Relaxed surfaces of Ge6Ga2Zr6Sc3Te (Pmmn)

Miller indices refer to the conventional cell with roughly a = 3.9 Å, b = 3.9 Å, c = 47.0 Å. A slab's termination, or an adsorbate's site, needn't be the most stable one. Unless it was free, the lattice is the bulk crystal's, which may come from another functional.

A (001) slab (4 Ga, 12 Ge, 6 Sc, 2 Te and 12 Zr atoms), relaxed in r2SCAN:
36
Lattice="3.8587 0 0 0 3.9007 0 0 0 59.2371" pbc="T T F"
Te 0.965 0.975 7.455
Sc 2.894 2.926 8.336
Sc 0.965 0.975 10.506
Ge 2.894 2.926 10.987
Ge 0.965 2.926 12.826
Zr 2.894 0.975 13.302
Zr 0.965 2.926 15.568
Ge 2.894 0.975 16.051
Ge 0.965 0.975 17.87
Sc 2.894 2.926 18.361
Zr 0.965 0.975 20.634
Ga 2.894 2.926 21.114
Ge 0.965 2.926 22.867
Zr 2.894 0.975 23.45
Zr 0.965 2.926 25.658
Ga 2.894 0.975 26.209
Ge 0.965 0.975 27.926
Zr 2.894 2.926 28.534
Zr 0.965 0.975 30.703
Ge 2.894 2.926 31.311
Ga 0.965 2.926 33.028
Zr 2.894 0.975 33.579
Zr 0.965 2.926 35.787
Ge 2.894 0.975 36.37
Ga 0.965 0.975 38.123
Zr 2.894 2.926 38.603
Sc 0.965 0.975 40.876
Ge 2.894 2.926 41.368
Ge 0.965 2.926 43.186
Zr 2.894 0.975 43.669
Zr 0.965 2.926 45.935
Ge 2.894 0.975 46.411
Ge 0.965 0.975 48.25
Sc 2.894 2.926 48.731
Sc 0.965 0.975 50.901
Te 2.894 2.926 51.782
